Relaxed point defects in PdSSe (P21)

Each is one defect in a periodic cell, named by the atoms that it adds and removes. Nearby atoms may have rearranged, and its site needn't be the most stable one. Unless it was free, the lattice is the bulk crystal's, which may come from another functional.

One interstitial H atom (HPd16S16Se16, charge +1), loosely relaxed in r2SCAN+rVV10:
49
Lattice="6.3472 -5.5776 5.4234 6.3472 5.5776 5.4234 -3.6652 0 10.8271" pbc="T T T"
Se 0.075 -0.524 2.19
Se 2.248 2.266 3.253
Pd 2.796 0.079 4.164
S 3.025 -2.089 4.988
H 4.388 -2.468 5.415
S 5.481 -5.001 5.887
S 5.498 0.652 5.887
S 1.39 0.663 5.95
Pd 5.885 -2.798 6.676
Pd 5.98 2.804 6.724
Pd 1.775 -2.769 6.808
Se 6.37 -0.55 7.583
Se -1.749 -0.529 7.586
Se 2.268 -0.509 7.674
Se 4.465 -3.337 8.602
Se 4.533 2.27 8.611
Se 8.627 2.256 8.648
Pd 4.97 -5.57 9.494
Pd -3.177 -0.002 9.486
Pd 4.959 0.013 9.485
Pd 0.845 0.041 9.557
Pd 9.026 0.033 9.56
S 5.411 -2.161 10.279
S 5.451 3.428 10.314
S 1.328 -2.132 10.353
S 9.481 -2.123 10.37
S 3.648 -4.959 11.315
S 3.655 0.639 11.312
S 7.684 0.634 11.387
S -0.475 0.652 11.373
Pd 4.109 -2.783 12.11
Pd 4.124 2.806 12.126
Pd 8.174 -2.757 12.198
Pd 0.035 -2.746 12.186
Se 4.577 -0.538 12.999
Se 0.521 -0.482 13.051
Se 8.625 -0.515 13.082
Se 2.697 -3.345 14.01
Se 2.705 2.266 14.033
Se 6.731 -3.294 14.088
Se 6.702 2.269 14.113
Pd 3.152 0.01 14.901
Pd 7.207 0.03 14.986
S 3.583 -2.16 15.713
S 3.642 3.417 15.731
S 7.667 -2.141 15.786
S 5.896 0.656 16.805
Pd 6.341 -2.756 17.603
Se 6.809 -0.521 18.498

One interstitial H atom (HPd16S16Se16, charge -1), loosely relaxed in r2SCAN+rVV10:
49
Lattice="6.3472 -5.5776 5.4234 6.3472 5.5776 5.4234 -3.6652 0 10.8271" pbc="T T T"
Se 0.039 -0.485 2.15
Se 2.221 2.231 3.231
Pd 2.694 -0.004 4.127
S 3.138 -2.169 4.95
S 5.51 -4.841 5.883
S 1.342 0.618 5.925
S 5.438 0.666 5.946
Pd 5.906 2.847 6.719
Pd 5.98 -2.699 6.777
Se 2.255 -0.543 7.63
Se 6.357 -0.462 7.68
Se 4.481 -3.293 8.593
Se 4.474 2.301 8.624
Se 8.599 2.252 8.655
Pd 4.95 -5.54 9.48
Pd 0.82 0.002 9.523
Pd 9.035 -0.006 9.544
Pd 4.903 0.051 9.53
S 1.327 -2.156 10.326
S 5.373 -2.124 10.312
S 5.402 3.453 10.323
S 9.481 -2.176 10.36
S 3.599 -4.951 11.27
S -0.503 0.596 11.344
S 3.584 0.643 11.349
S 7.686 0.622 11.346
Pd 4.003 -2.788 12.079
Pd 4.06 2.818 12.132
Pd 0.114 -2.795 12.225
Pd 8.141 -2.796 12.17
Pd 0.002 2.758 12.17
Pd 8.139 2.786 12.175
Se 4.459 -0.574 13.037
Se 8.608 -0.548 13.044
Se 4.521 5.073 12.991
Se 0.487 -0.514 13.066
Se 2.456 -3.419 13.831
Se 2.61 2.291 14.03
Se 6.692 -3.328 14.06
Se 6.705 2.241 14.078
Pd 3.036 0.036 14.912
Pd 7.215 0.002 14.964
S 3.563 3.449 15.718
S 7.657 -2.186 15.755
S 3.813 -1.949 15.957
H 4.509 -1.107 16.752
S 5.955 0.651 16.813
Se 6.823 -0.583 18.492
Pd 9.44 0.034 20.3

One interstitial H atom (HPd16S16Se16, atomic moments summing to 0.7 μB), relaxed in r2SCAN+rVV10:
49
Lattice="6.3472 -5.5776 5.4234 6.3472 5.5776 5.4234 -3.6652 0 10.8271" pbc="T T T"
Se 0.095 -0.53 2.19
Se 2.289 2.259 3.27
Pd -1.356 -0.008 4.076
Pd 2.769 0.047 4.183
S 3.186 -2.102 5.033
H 4.422 -2.036 5.708
S 5.488 -4.984 5.9
S 5.513 0.62 5.907
S 1.433 0.665 5.987
Pd 5.982 -2.803 6.721
Pd 6.005 2.778 6.74
Pd 1.831 -2.742 6.808
Se 6.413 -0.563 7.609
Se 2.311 -0.515 7.704
Se 8.295 2.17 8.41
Se 4.527 -3.344 8.614
Se 4.524 2.247 8.611
Se 0.435 2.277 8.672
Pd 4.968 -0.008 9.497
Pd 8.943 0.051 9.488
Pd 0.88 0.034 9.577
S 5.434 -2.171 10.315
S 5.435 3.407 10.316
S 1.297 -2.158 10.363
S 9.499 -2.077 10.361
S 3.653 -4.961 11.308
S 3.638 0.613 11.312
S -0.433 0.658 11.399
S 7.685 0.689 11.352
Pd 4.1 -2.792 12.123
Pd 4.096 2.785 12.121
Pd 8.213 -2.737 12.198
Pd 0.048 2.822 12.196
Se 4.577 -0.549 13.004
Se 8.648 -0.471 13.037
Se 4.568 5.029 13.007
Se 0.425 -0.6 13.064
Se 2.668 -3.337 14.023
Se 2.67 2.24 14.025
Se 6.719 2.276 14.075
Pd 3.161 -0.003 14.91
Pd 7.212 0.033 14.942
Pd 3.14 5.571 14.903
S 3.624 -2.179 15.71
S 3.621 3.411 15.708
S 7.693 -2.12 15.784
S 5.831 0.599 16.709
Pd 6.214 2.777 17.52
Se 6.77 -0.472 18.459
